Relaxed structures: P-4m2 InGaP2(100) [zincblende (110)] on P63/mmc AgCoO2(10-10)

3 cells of InGaP2(100) on 2 of AgCoO2(10-10), with [001] along [1-210]; the film is strained by +2.4% and −0.1% in the plane and −0.4% along its normal. The learned potential PET-MAD placed the film on the substrate, for up to three pairs of terminations. DFT then relaxed up to 6 Å on each side of the interface, with the rest of the substrate held and the rest of the film rigid, and the same atoms of each slab alone.

The strained slab of P-4m2 InGaP2(100) [zincblende (110)] alone (18 Ga, 18 In and 36 P atoms), relaxed in r2SCAN+rVV10:
72
Lattice="5.7059 0 0 0 12.2422 0 0 0 35.84" pbc="T T F"
P 5.561 1.016 6.796
P 5.563 5.097 6.798
P 5.562 9.179 6.797
Ga 0.871 3.055 7.496
Ga 0.871 7.138 7.497
Ga 0.872 11.219 7.496
In 4.112 1.017 8.915
In 4.112 5.097 8.916
In 4.112 9.178 8.916
P 2.594 3.057 9.086
P 2.595 7.138 9.086
P 2.595 11.218 9.086
P 5.642 1.016 10.987
P 5.643 5.097 10.987
P 5.643 9.178 10.987
Ga 1.233 3.056 11.054
Ga 1.233 7.137 11.054
Ga 1.233 11.218 11.054
In 4.097 1.015 13.007
P 2.575 3.058 13.006
In 4.097 5.096 13.007
P 2.575 7.138 13.006
In 4.097 9.176 13.007
P 2.575 11.219 13.006
P 5.67 1.006 14.992
Ga 1.251 3.048 14.991
P 5.67 5.087 14.992
Ga 1.251 7.129 14.991
P 5.67 9.168 14.992
Ga 1.251 11.21 14.991
In 4.097 1.015 16.978
P 2.575 3.058 16.976
In 4.097 5.096 16.978
P 2.575 7.138 16.976
In 4.097 9.176 16.978
P 2.575 11.219 16.976
P 5.67 1.006 18.963
Ga 1.251 3.048 18.961
P 5.67 5.087 18.963
Ga 1.251 7.129 18.961
P 5.67 9.168 18.963
Ga 1.251 11.21 18.961
In 4.097 1.015 20.948
P 2.575 3.058 20.947
In 4.097 5.096 20.948
P 2.575 7.138 20.947
In 4.097 9.176 20.948
P 2.575 11.219 20.947
P 5.67 1.006 22.933
Ga 1.251 3.048 22.932
P 5.67 5.087 22.933
Ga 1.251 7.129 22.932
P 5.67 9.168 22.933
Ga 1.251 11.21 22.932
In 4.087 1.01 24.896
P 2.549 3.051 24.923
In 4.087 5.091 24.896
P 2.549 7.131 24.923
In 4.087 9.172 24.896
P 2.549 11.212 24.923
P 5.655 1.009 26.928
Ga 1.24 3.05 26.943
P 5.655 5.09 26.928
Ga 1.24 7.131 26.943
P 5.655 9.171 26.928
Ga 1.24 11.211 26.943
In 3.699 1.01 28.49
In 3.699 5.09 28.49
In 3.699 9.171 28.49
P 2.376 3.049 29.036
P 2.376 7.13 29.036
P 2.376 11.211 29.036

The interface (36 Ag, 36 Co, 18 Ga, 18 In, 72 O and 36 P atoms), relaxed in r2SCAN+rVV10:
216
Lattice="5.7059 0 0 0 12.2422 0 0 0 60.48" pbc="T T F"
O 1.424 0.986 7.738
O 4.277 0.986 7.738
Ag 1.428 3.066 7.654
Ag 4.281 3.066 7.654
O 1.43 5.143 7.739
O 4.283 5.143 7.739
Co 2.851 0.126 8.53
Co 5.704 0.126 8.53
Co 0.004 6.002 8.531
Co 2.857 6.002 8.531
Ag 1.428 9.185 9.244
Ag 4.281 9.185 9.244
O 1.431 7.076 9.279
O 4.284 7.076 9.279
O 1.425 11.293 9.277
O 4.277 11.293 9.277
Ag 0.001 3.063 10.12
Ag 2.854 3.063 10.12
O 2.852 0.925 10.182
O 5.705 0.925 10.182
O 0.003 5.202 10.179
O 2.856 5.202 10.179
Co 1.428 6.153 10.97
Co 4.281 6.153 10.97
Co 1.425 12.213 10.97
Co 4.278 12.213 10.97
O 0.003 7.086 11.791
O 2.856 7.086 11.791
Ag 0.002 9.183 11.754
Ag 2.854 9.183 11.754
O 0.001 11.277 11.79
O 2.853 11.277 11.79
O 1.427 0.945 12.603
O 4.28 0.945 12.603
Ag 1.427 3.061 12.592
Ag 4.28 3.061 12.592
O 1.428 5.177 12.602
O 4.281 5.177 12.602
Co 0 0 13.428
Co 2.853 0 13.428
Co 0 6.121 13.428
Co 2.853 6.121 13.428
O 1.427 7.08 14.252
O 4.279 7.08 14.252
Ag 1.427 9.182 14.252
Ag 4.279 9.182 14.252
O 1.427 11.283 14.252
O 4.279 11.283 14.252
O 0 0.959 15.076
O 2.853 0.959 15.076
Ag 0 3.061 15.076
Ag 2.853 3.061 15.076
O 0 5.162 15.076
O 2.853 5.162 15.076
Co 1.427 0 15.899
Co 4.279 0 15.899
Co 1.427 6.121 15.899
Co 4.279 6.121 15.899
O 0 7.08 16.723
O 2.853 7.08 16.723
Ag 0 9.182 16.723
Ag 2.853 9.182 16.723
O 0 11.283 16.723
O 2.853 11.283 16.723
O 1.427 0.959 17.546
O 4.279 0.959 17.546
Ag 1.427 3.061 17.546
Ag 4.279 3.061 17.546
O 1.427 5.162 17.546
O 4.279 5.162 17.546
Co 0 0 18.37
Co 2.853 0 18.37
Co 0 6.121 18.37
Co 2.853 6.121 18.37
O 1.427 7.08 19.193
O 4.279 7.08 19.193
Ag 1.427 9.182 19.193
Ag 4.279 9.182 19.193
O 1.427 11.283 19.193
O 4.279 11.283 19.193
O 0 0.959 20.017
O 2.853 0.959 20.017
Ag 0 3.061 20.017
Ag 2.853 3.061 20.017
O 0 5.162 20.017
O 2.853 5.162 20.017
Co 1.427 0 20.84
Co 4.279 0 20.84
Co 1.427 6.121 20.84
Co 4.279 6.121 20.84
O 0 7.08 21.664
O 2.853 7.08 21.664
Ag 0 9.182 21.664
Ag 2.853 9.182 21.664
O 0 11.283 21.664
O 2.853 11.283 21.664
O 1.427 0.959 22.488
O 4.279 0.959 22.488
Ag 1.427 3.061 22.488
Ag 4.279 3.061 22.488
O 1.427 5.162 22.488
O 4.279 5.162 22.488
Co 0 0 23.311
Co 2.853 0 23.311
Co 0 6.121 23.311
Co 2.853 6.121 23.311
O 1.426 7.071 24.134
O 4.278 7.068 24.142
Ag 1.429 9.182 24.116
Ag 4.281 9.182 24.135
O 1.426 11.293 24.135
O 4.278 11.296 24.143
O 2.848 0.971 24.945
O 5.703 0.974 24.942
O 5.703 5.147 24.942
O 2.848 5.151 24.945
Ag 0 3.061 24.978
Ag 2.852 3.061 24.987
Co 1.43 0.029 25.769
Co 4.266 0.039 25.779
Co 1.429 6.093 25.769
Co 4.266 6.083 25.779
O 2.851 7.034 26.606
O 5.694 7.023 26.553
Ag 0.044 9.182 26.56
Ag 2.831 9.182 26.559
O 2.851 11.33 26.606
O 5.694 11.342 26.553
O 1.432 0.985 27.428
O 1.431 5.137 27.429
O 4.257 1.001 27.451
Ag 1.425 3.061 27.519
Ag 4.28 3.061 27.525
O 4.256 5.122 27.452
Co 0.021 6.155 28.155
Co 0.021 12.21 28.154
Co 2.817 0.018 28.294
Co 2.817 6.105 28.294
Ag 4.323 9.183 28.844
O 1.346 7.075 28.944
O 4.34 7.089 28.934
O 1.347 11.29 28.944
O 4.341 11.277 28.935
Ag 1.418 9.183 29.066
P 2.792 1.063 30.525
P 2.792 5.062 30.526
In 4.229 3.062 30.861
In 4.211 7.057 31.091
P 2.901 9.184 31.119
In 4.211 11.311 31.09
Ga 1.592 1.046 32.63
Ga 1.592 5.079 32.63
P 0.286 3.062 32.653
P 0.336 7.104 32.768
P 0.336 11.263 32.768
Ga 1.533 9.184 32.922
P 2.884 1.051 34.678
In 4.442 3.063 34.706
P 2.884 5.074 34.678
In 4.419 7.102 34.735
In 4.419 11.266 34.735
P 2.936 9.184 34.816
Ga 1.58 1.022 36.71
P 0.293 3.061 36.711
Ga 1.58 5.103 36.71
P 0.293 7.142 36.711
Ga 1.58 9.184 36.71
P 0.293 11.223 36.711
P 2.904 1.032 38.695
In 4.426 3.07 38.697
P 2.904 5.112 38.695
In 4.426 7.151 38.697
P 2.904 9.193 38.695
In 4.426 11.231 38.697
Ga 1.58 1.022 40.68
P 0.293 3.061 40.682
Ga 1.58 5.103 40.68
P 0.293 7.142 40.682
Ga 1.58 9.184 40.68
P 0.293 11.223 40.682
P 2.904 1.032 42.666
In 4.426 3.07 42.667
P 2.904 5.112 42.666
In 4.426 7.151 42.667
P 2.904 9.193 42.666
In 4.426 11.231 42.667
Ga 1.58 1.022 44.651
P 0.293 3.061 44.652
Ga 1.58 5.103 44.651
P 0.293 7.142 44.652
Ga 1.58 9.184 44.651
P 0.293 11.223 44.652
P 2.904 1.032 46.636
In 4.426 3.07 46.638
P 2.904 5.112 46.636
In 4.426 7.151 46.638
P 2.904 9.193 46.636
In 4.426 11.231 46.638
Ga 1.56 1.033 48.587
Ga 1.56 5.114 48.587
Ga 1.56 9.195 48.587
P 0.263 3.073 48.651
P 0.263 7.154 48.651
P 0.263 11.234 48.651
P 2.92 1.032 50.556
P 2.92 5.113 50.556
P 2.92 9.194 50.556
In 4.435 3.073 50.718
In 4.435 7.153 50.718
In 4.435 11.234 50.718
Ga 1.216 1.032 52.16
Ga 1.216 5.112 52.16
Ga 1.216 9.193 52.16
P 0.182 3.07 52.837
P 0.182 7.151 52.837
P 0.182 11.232 52.837

The strained slab of P-4m2 InGaP2(100) [zincblende (110)] alone (18 Ga, 18 In and 36 P atoms), relaxed in r2SCAN+rVV10:
72
Lattice="5.7059 0 0 0 12.2422 0 0 0 35.84" pbc="T T F"
P 2.678 1.022 6.81
P 2.678 5.103 6.81
P 2.678 9.184 6.81
In 4.004 3.063 7.353
In 4.004 7.144 7.353
In 4.004 11.224 7.353
Ga 1.554 1.023 8.892
P 0.257 3.063 8.913
Ga 1.554 5.104 8.892
P 0.257 7.144 8.913
Ga 1.554 9.184 8.892
P 0.257 11.225 8.913
P 2.852 1.023 10.921
In 4.387 3.063 10.935
P 2.852 5.104 10.921
In 4.387 7.144 10.935
P 2.852 9.185 10.921
In 4.387 11.225 10.935
Ga 1.547 1.022 12.908
P 0.26 3.06 12.91
Ga 1.547 5.102 12.908
P 0.26 7.141 12.91
Ga 1.547 9.183 12.908
P 0.26 11.222 12.91
P 2.871 1.031 14.894
In 4.393 3.069 14.895
P 2.871 5.112 14.894
In 4.393 7.15 14.895
P 2.871 9.193 14.894
In 4.393 11.231 14.895
Ga 1.547 1.022 16.879
P 0.26 3.06 16.88
Ga 1.547 5.102 16.879
P 0.26 7.141 16.88
Ga 1.547 9.183 16.879
P 0.26 11.222 16.88
P 2.871 1.031 18.864
In 4.393 3.069 18.866
P 2.871 5.112 18.864
In 4.393 7.15 18.866
P 2.871 9.193 18.864
In 4.393 11.231 18.866
Ga 1.547 1.022 20.849
Ga 1.547 5.102 20.849
Ga 1.547 9.183 20.849
P 0.26 3.06 20.851
P 0.26 7.141 20.851
P 0.26 11.222 20.851
P 2.871 1.031 22.834
In 4.393 3.069 22.836
P 2.871 5.112 22.834
In 4.393 7.15 22.836
P 2.871 9.193 22.834
In 4.393 11.231 22.836
Ga 1.527 1.033 24.786
P 0.23 3.072 24.85
Ga 1.527 5.113 24.786
P 0.23 7.153 24.85
Ga 1.527 9.194 24.786
P 0.23 11.234 24.85
P 2.887 1.032 26.755
P 2.887 5.112 26.755
P 2.887 9.193 26.755
In 4.402 3.072 26.917
In 4.402 7.153 26.917
In 4.402 11.233 26.917
Ga 1.183 1.031 28.358
Ga 1.183 5.112 28.358
Ga 1.183 9.192 28.358
P 0.149 3.07 29.036
P 0.149 7.15 29.036
P 0.149 11.231 29.036
